Computed properties of Sc3Pt3CuGe2 (P-62m)

The starting structure is a guess, made by putting other elements into another crystal's structure, and relaxing or resizing it with learned potentials.

Structure relaxed by r2SCAN in our DFT code. Also run on that structure: the hybrid HSE06 (our DFT code). Relaxed separately: PBEsol (our DFT code) and the machine-learned potential PET-MAD-S 1.6.

Computing times, on virtual CPUs of a shared AMD EPYC server
Method | k-points | One run
r2SCAN (our DFT code) | 6×6×9 | 65 s on 1 CPU
r2SCAN (VASP) | 6×6×9 | not given
PBEsol (our DFT code) | 6×6×9 | 51 s on 1 CPU
r2SCAN+SOC (our DFT code) | 6×6×9 | 89 s on 2 CPUs
HSE06 (our DFT code) | 6×6×9 | 73 s on 8 CPUs
HISS (our DFT code) | 6×6×9 | 77 s on 8 CPUs
PET-MAD-S 1.6 | n/a | under 1 s on 1 CPU
One run is the wall time to compute the 9-atom cell from scratch, at fixed geometry with those k-points, plus any analysis of its bands, orbitals and charges, which differs between methods.

HSE06 tends to make a metal's bands too wide and its moments too large, so a GGA is often nearer to measurement. The density of states is a broadened average over interpolated bands, and can be 20% or more from the value at the Fermi level itself.

{"space_group": "P-62m (No. 189)", "abc_angstrom": [6.598, 6.598, 3.969], "angles": [90, 90, 120], "sites": [["Sc", "3f", 0, 0.4053, 0], ["Cu", "1a", 0, 0, 0], ["Ge", "2d", 0.3333, 0.6667, 0.5], ["Pt", "3g", 0, 0.7544, 0.5]]}

At 0 K, PBEsol finds no imaginary vibration at the zone centre.

Property | Method and value
Formation energy (eV/atom) | r2SCAN gives −1.050, PBEsol gives −1.003, PET-MAD-S 1.6 gives −1.072
Volume per atom (Å³) | r2SCAN gives 16.62, PBEsol gives 16.30, PET-MAD-S 1.6 gives 16.68
Bulk modulus (GPa) | PBEsol gives 158, PET-MAD-S 1.6 gives 139
Density of states at E_F (states/eV per atom) | r2SCAN gives 0.47, HSE06 gives 0.36, PBEsol gives 0.52
Shear modulus (GPa) | PBEsol gives 67, PET-MAD-S 1.6 gives 57
Debye temperature from elasticity (K) | PBEsol gives 332, PET-MAD-S 1.6 gives 308
Highest phonon at Γ (cm⁻¹) | PBEsol gives 277, PET-MAD-S 1.6 gives 266

It has no band gap in r2SCAN, and the states at the Fermi level are mainly Sc d and Pt d. It has none in HSE06 or HISS either.